Relaxed structures from a DFT study of Co on Si's site in SiC (P63mc); 4H polytype, on the hexagonal site of Si

They can include metastable forms, forms that only their symmetry keeps from distorting, and reference structures, such as a clean host or a free molecule. Many lattices were held, and may come from another functional. Learned potentials proposed many of the starting structures, and made any amorphous part.

A supercell with the defect (80 C, 1 Co and 79 Si atoms, net moment 1 μB), relaxed in HSE06:
160
Lattice="-6.1558 10.6622 0 7.6948 -2.6655 -10.0772 -12.3116 -5.3311 0" pbc="T T T"
Si -3.076 0 -10.076
Si 0.002 -0.003 -10.075
Si -4.606 2.667 -10.066
Si -1.542 2.664 -10.06
Si 1.539 2.664 -10.075
Si -3.075 5.313 -10.069
Si -0.002 5.328 -10.075
C -6.156 -5.331 -8.195
C -3.077 -5.331 -8.194
C -7.696 -2.664 -8.194
C -4.616 -2.663 -8.195
C -1.536 -2.664 -8.191
C 1.541 -2.666 -8.187
C 4.617 -2.667 -8.19
C -9.234 0 -8.188
C -6.158 0.001 -8.191
C -3.075 0.001 -8.188
C 0.003 -0.001 -8.185
C 3.078 0 -8.191
C -10.773 2.664 -8.192
C -7.696 2.665 -8.188
C -4.624 2.661 -8.171
C -1.527 2.659 -8.167
C 1.541 2.665 -8.185
C -6.154 5.331 -8.188
C -3.077 5.337 -8.174
C 0 5.331 -8.185
Si -4.617 -6.221 -7.568
Si -6.159 -3.552 -7.572
Si -3.076 -3.552 -7.569
Si 0.001 -3.555 -7.559
Si -7.696 -0.889 -7.561
Si -4.618 -0.884 -7.567
Si -1.538 -0.889 -7.558
Si 1.54 -0.891 -7.558
Si 4.616 -0.89 -7.566
Si -9.235 1.777 -7.56
Si -6.159 1.776 -7.552
Si -3.078 1.778 -7.553
Si 3.078 1.777 -7.56
Si -7.694 4.442 -7.563
Si -4.616 4.441 -7.554
Si -1.54 4.44 -7.553
Si 1.538 4.442 -7.557
Si -3.077 7.108 -7.553
Si -0.001 7.108 -7.559
Si 0.004 1.774 -7.548
C -7.698 -6.22 -5.674
C -9.234 -3.554 -5.664
C -3.078 -3.55 -5.677
C -6.162 -3.55 -5.682
C -10.775 -0.889 -5.661
C -7.698 -0.888 -5.664
C -4.62 -0.881 -5.677
C -1.54 -0.889 -5.662
C 1.539 -0.889 -5.661
C -12.313 1.778 -5.662
C -9.238 1.778 -5.663
C -6.163 1.777 -5.657
C -3.08 1.776 -5.656
C 0.002 1.774 -5.655
C -10.775 4.442 -5.676
C -7.697 4.444 -5.668
C -4.621 4.444 -5.656
C -1.541 4.442 -5.657
C -6.157 7.109 -5.662
C -3.078 7.111 -5.658
Si -6.153 -5.323 -5.064
Si -4.621 -2.665 -5.071
Si -9.243 5.338 -5.059
Si -7.695 -2.664 -5.045
Si -1.54 -2.666 -5.042
Si -9.235 0.002 -5.041
Si -6.157 0 -5.044
Si -3.08 -0.002 -5.042
Si 0.001 -0.001 -5.038
Si 3.081 0.001 -5.043
Si -13.849 2.671 -5.041
Si -10.774 2.669 -5.042
Si -7.7 2.669 -5.041
Si -4.62 2.666 -5.038
Si -1.539 2.665 -5.038
Si 1.54 2.666 -5.038
Si -6.16 5.333 -5.039
Si -3.079 5.333 -5.038
Si -0.001 5.332 -5.039
Si -4.616 7.998 -5.038
C -9.229 -5.331 -3.151
C -7.701 -2.662 -3.153
C -4.622 -2.644 -3.202
C -6.153 -0.001 -3.152
C -3.082 -0.008 -3.151
C -13.846 2.674 -3.15
C -12.331 5.326 -3.193
C -9.217 5.321 -3.18
C -7.691 7.997 -3.15
C -10.773 -2.665 -3.149
C -12.313 -0.001 -3.149
C -9.235 0.001 -3.15
C 0.002 -0.001 -3.149
C -10.773 2.663 -3.149
C -7.696 2.67 -3.15
C -4.618 2.665 -3.148
C -1.541 2.663 -3.148
C -6.162 5.332 -3.148
C -3.08 5.334 -3.148
C -4.615 7.998 -3.148
Si -10.77 -4.441 -2.519
Si -7.689 -4.429 -2.513
Si -12.313 -1.778 -2.521
Si -9.236 -1.774 -2.52
Si -6.165 -1.789 -2.513
Si -3.072 -1.789 -2.515
Si -13.848 0.892 -2.519
Si -10.773 0.887 -2.519
Si -7.699 0.887 -2.516
Si -4.615 0.887 -2.518
Si -1.538 0.885 -2.519
Si -15.386 3.557 -2.519
Si -12.297 3.559 -2.511
Si -9.248 3.552 -2.503
Si -6.156 3.556 -2.516
Si -3.078 3.555 -2.52
Co -10.775 6.229 -2.494
Si -7.696 6.231 -2.505
Si -4.617 6.223 -2.518
Si -6.152 8.886 -2.518
C -10.77 -4.444 -0.625
C -12.31 -1.778 -0.626
C -9.23 -1.778 -0.624
C -6.15 -1.782 -0.622
C -13.849 0.889 -0.625
C -10.77 0.889 -0.624
C -7.691 0.886 -0.623
C -4.615 0.887 -0.624
C -1.538 0.886 -0.625
C -15.388 3.554 -0.624
C -12.309 3.554 -0.62
C -9.229 3.551 -0.615
C -6.154 3.554 -0.622
C -3.077 3.554 -0.625
C -13.846 6.218 -0.62
C -7.693 6.217 -0.615
C -4.616 6.22 -0.623
C -9.234 8.88 -0.623
C -6.155 8.883 -0.623
C -10.762 6.208 -0.536
Si -10.771 -2.667 -0.005
Si -7.691 -2.668 0
Si -12.311 0 -0.006
Si -9.232 -0.001 -0.003
Si -6.153 -0.006 -0.001
Si -3.078 -0.006 -0.003
Si 0 -0.003 -0.004
Si -13.85 2.666 -0.003
Si -4.617 2.664 -0.003
Si -1.539 2.664 -0.007
Si -15.387 5.33 -0.002
Si -3.079 5.331 -0.005
Si -4.617 7.996 -0.001
